Relaxed point defects in EuNiIn5 (P4/mmm)

Each is one defect in a periodic cell, named by the atoms that it adds and removes. Nearby atoms may have rearranged, and its site needn't be the most stable one. Unless it was free, the lattice is the bulk crystal's, which may come from another functional.

One interstitial O atom (Eu10In50Ni10O), relaxed in r2SCAN with the lattice free:
71
Lattice="9.2353 4.6062 -7.5649 4.6207 -9.2385 7.5517 -9.2326 -27.7393 15.0674" pbc="T T T"
Ni 9.242 0 -3.792
In 9.217 -2.306 -2.33
In 6.916 0.026 -2.338
In 2.305 -2.458 -0.132
In 6.939 -6.933 0
Eu 4.634 -4.642 -0.018
Eu 9.245 -4.626 -0.018
In 6.927 -9.26 2.199
In 4.595 -11.577 2.284
In 2.293 -9.26 2.306
In 11.559 -9.252 2.301
In -0.004 -6.939 2.325
In 4.614 -6.943 2.313
In 9.252 -6.937 2.31
In 2.306 -4.655 2.312
Ni 4.617 -13.888 3.731
Ni 4.607 -9.262 3.715
Ni 9.252 -9.249 3.721
Ni 0.003 -9.23 3.782
In 6.929 -9.327 5.047
In 4.639 -16.188 5.183
In 2.313 -13.894 5.182
In 6.925 -13.902 5.183
In 4.592 -11.565 5.195
In 9.28 -11.558 5.206
In 0.04 -11.546 5.228
In -2.3 -9.261 5.225
In 2.327 -9.204 5.216
In 4.679 -6.927 5.218
In 2.305 -20.62 7.453
Eu -0.024 -18.483 7.516
Eu 4.636 -18.486 7.516
Eu 9.206 -18.495 7.515
In -2.322 -16.185 7.526
In 2.312 -16.206 7.543
In 6.928 -16.183 7.538
Eu 0.034 -13.875 7.532
Eu 4.597 -13.893 7.526
In 2.327 -11.544 7.552
O 2.309 -22.718 8.011
In 0.043 -25.453 9.822
In -2.302 -23.133 9.82
In 6.918 -23.143 9.818
In -4.607 -20.811 9.835
In -2.314 -18.483 9.846
In -0.017 -20.779 9.867
In 4.624 -20.782 9.873
In 2.309 -18.491 9.869
In 0 -16.175 9.863
In 2.309 -23.309 10.083
Ni -4.625 -23.118 11.285
Ni -0.01 -23.104 11.311
Ni 4.624 -23.097 11.312
Ni -0.001 -18.477 11.328
In 2.307 -27.752 12.731
In -4.696 -25.428 12.733
In 0.004 -25.422 12.747
In 4.596 -25.414 12.747
In -2.322 -23.133 12.735
In -6.933 -23.002 12.708
In -0.021 -20.794 12.771
In 2.312 -23.029 12.89
In 2.313 -30.059 15.046
In -2.308 -30.048 15.078
Eu -9.164 -27.728 15.061
Eu -4.691 -27.736 15.06
Eu -0.002 -27.734 15.066
In -2.328 -25.437 15.053
In -2.3 -32.371 17.364
In -4.651 -30.06 17.388
Ni -4.619 -32.351 18.837
